Relaxed structures: Sn2Sb2Te5

In Sn2Sb2Te5, one Sb atom in 8 was replaced by Ge or Bi. All runs used one cell of 36 atoms, in which the atoms and the lattice relaxed.

Ge substituting for Sb in Sn2Sb2Te5 (P-3m1), 1 in 8, relaxed in r2SCAN+rVV10 (VASP):
{"group": "P3m1", "cell": {"a": 8.66, "c": 17.66}, "sites": [["Ge", "1a", 0, 0, 0.3281], ["Sb", "1a", 0, 0, 0.6768], ["Sb", "3d", 0.5006, 0.0012, 0.6734], ["Sb", "3d", 0.5009, 0.0018, 0.3269], ["Sn", "1b", "1/3", "2/3", 0.1162], ["Sn", "1c", "2/3", "1/3", 0.8968], ["Sn", "3d", 0.1675, 0.3349, 0.8922], ["Sn", "3d", 0.3312, 0.1656, 0.1091], ["Te", "1a", 0, 0, 0.9989], ["Te", "1b", "1/3", "2/3", 0.4201], ["Te", "1b", "1/3", "2/3", 0.7856], ["Te", "1c", "2/3", "1/3", 0.2124], ["Te", "1c", "2/3", "1/3", 0.5783], ["Te", "3d", 0.0013, 0.5007, 0.999], ["Te", "3d", 0.1643, 0.3287, 0.2128], ["Te", "3d", 0.1661, 0.3322, 0.5795], ["Te", "3d", 0.3235, 0.1618, 0.4166], ["Te", "3d", 0.3341, 0.1671, 0.7861]]}

Ge substituting for Sb in Sn2Sb2Te5 (P-3m1), 1 in 8, relaxed in rev-vdW-DF2 (VASP):
{"group": "P3m1", "cell": {"a": 8.711, "c": 17.542}, "sites": [["Ge", "1a", 0, 0, 0.331], ["Sb", "1a", 0, 0, 0.673], ["Sb", "3d", 0.5009, 0.0018, 0.3304], ["Sb", "3d", 0.5009, 0.0018, 0.6696], ["Sn", "1b", "1/3", "2/3", 0.1173], ["Sn", "1c", "2/3", "1/3", 0.8953], ["Sn", "3d", 0.1677, 0.3354, 0.891], ["Sn", "3d", 0.331, 0.1655, 0.1104], ["Te", "1a", 0, 0, 0.9987], ["Te", "1b", "1/3", "2/3", 0.4253], ["Te", "1b", "1/3", "2/3", 0.7824], ["Te", "1c", "2/3", "1/3", 0.2153], ["Te", "1c", "2/3", "1/3", 0.5726], ["Te", "3d", 0.0019, 0.5009, 0.9994], ["Te", "3d", 0.1641, 0.3281, 0.2161], ["Te", "3d", 0.1659, 0.3318, 0.5742], ["Te", "3d", 0.3238, 0.1619, 0.4219], ["Te", "3d", 0.3346, 0.1673, 0.7833]]}

Bi substituting for Sb in Sn2Sb2Te5 (P-3m1), 1 in 8, relaxed in r2SCAN+rVV10 (VASP):
{"group": "P3m1", "cell": {"a": 8.754, "c": 17.705}, "sites": [["Bi", "1a", 0, 0, 0.3225], ["Sb", "1a", 0, 0, 0.6764], ["Sb", "3d", 0.0003, 0.5001, 0.6774], ["Sb", "3d", 0.5007, 0.0015, 0.3238], ["Sn", "1b", "1/3", "2/3", 0.1037], ["Sn", "1c", "2/3", "1/3", 0.8913], ["Sn", "3d", 0.1666, 0.3332, 0.8929], ["Sn", "3d", 0.3332, 0.1666, 0.1073], ["Te", "1a", 0, 0, 0.9998], ["Te", "1b", "1/3", "2/3", 0.4155], ["Te", "1b", "1/3", "2/3", 0.7892], ["Te", "1c", "2/3", "1/3", 0.211], ["Te", "1c", "2/3", "1/3", 0.5862], ["Te", "3d", 0.1666, 0.3332, 0.5848], ["Te", "3d", 0.1679, 0.3357, 0.21], ["Te", "3d", 0.333, 0.1665, 0.7888], ["Te", "3d", 0.3416, 0.1708, 0.4171], ["Te", "3d", 0.5005, 0.0009, 0.9995]]}

Bi substituting for Sb in Sn2Sb2Te5 (P-3m1), 1 in 8, relaxed in rev-vdW-DF2 (VASP):
{"group": "P3m1", "cell": {"a": 8.806, "c": 17.526}, "sites": [["Bi", "1a", 0, 0, 0.3274], ["Sb", "1a", 0, 0, 0.6719], ["Sb", "3d", 0.0005, 0.5002, 0.6728], ["Sb", "3d", 0.5005, 0.0011, 0.3281], ["Sn", "1b", "1/3", "2/3", 0.1057], ["Sn", "1c", "2/3", "1/3", 0.89], ["Sn", "3d", 0.1665, 0.3331, 0.8913], ["Sn", "3d", 0.3334, 0.1667, 0.1087], ["Te", "1a", 0, 0, 0.9999], ["Te", "1b", "1/3", "2/3", 0.4223], ["Te", "1b", "1/3", "2/3", 0.7856], ["Te", "1c", "2/3", "1/3", 0.2149], ["Te", "1c", "2/3", "1/3", 0.5796], ["Te", "3d", 0.1666, 0.3333, 0.5779], ["Te", "3d", 0.168, 0.3361, 0.2138], ["Te", "3d", 0.333, 0.1665, 0.785], ["Te", "3d", 0.3407, 0.1703, 0.4238], ["Te", "3d", 0.5005, 0.001, 0.9995]]}
